Relaxed structures: Fm-3m Ag(111) on Fm-3m PoO2(111)

7 cells of Ag(111) on 4 of PoO2(111), with [3-1-2] along [10-1]; the film is strained by +0.7% and +0.7% in the plane and −0.4% along its normal. The learned potential PET-MAD placed the film on the substrate, for up to three pairs of terminations. DFT then relaxed up to 6 Å on each side of the interface, with the rest of the substrate held and the rest of the film rigid, and the same atoms of each slab alone.

The strained slab of Fm-3m Ag(111) alone (Ag35), relaxed in r2SCAN+rVV10:
35
Lattice="7.6918 0 0 -3.8459 6.6613 0 0 0 22.4" pbc="T T F"
Ag 0.007 0.497 6.522
Ag 2.752 1.444 6.517
Ag 5.498 2.394 6.519
Ag 0.555 3.352 6.516
Ag 3.304 4.3 6.519
Ag -1.642 5.249 6.518
Ag 1.106 6.204 6.519
Ag 6.05 0.811 8.871
Ag 1.109 1.766 8.868
Ag 3.852 2.714 8.866
Ag -1.091 3.665 8.867
Ag 1.656 4.62 8.867
Ag 4.404 5.568 8.868
Ag -0.543 6.522 8.865
Ag 1.654 0.177 11.199
Ag 4.401 1.129 11.199
Ag -0.544 2.081 11.199
Ag 2.203 3.032 11.199
Ag 4.95 3.984 11.199
Ag 0.006 4.936 11.199
Ag 2.753 5.887 11.199
Ag 0.009 0.494 13.537
Ag 2.757 1.445 13.537
Ag 5.504 2.397 13.537
Ag 0.559 3.349 13.537
Ag 3.306 4.3 13.537
Ag -1.639 5.252 13.537
Ag 1.108 6.204 13.537
Ag 6.051 0.812 15.883
Ag 1.106 1.764 15.883
Ag 3.853 2.716 15.883
Ag -1.092 3.667 15.883
Ag 1.655 4.619 15.883
Ag 4.402 5.571 15.883
Ag -0.542 6.522 15.883
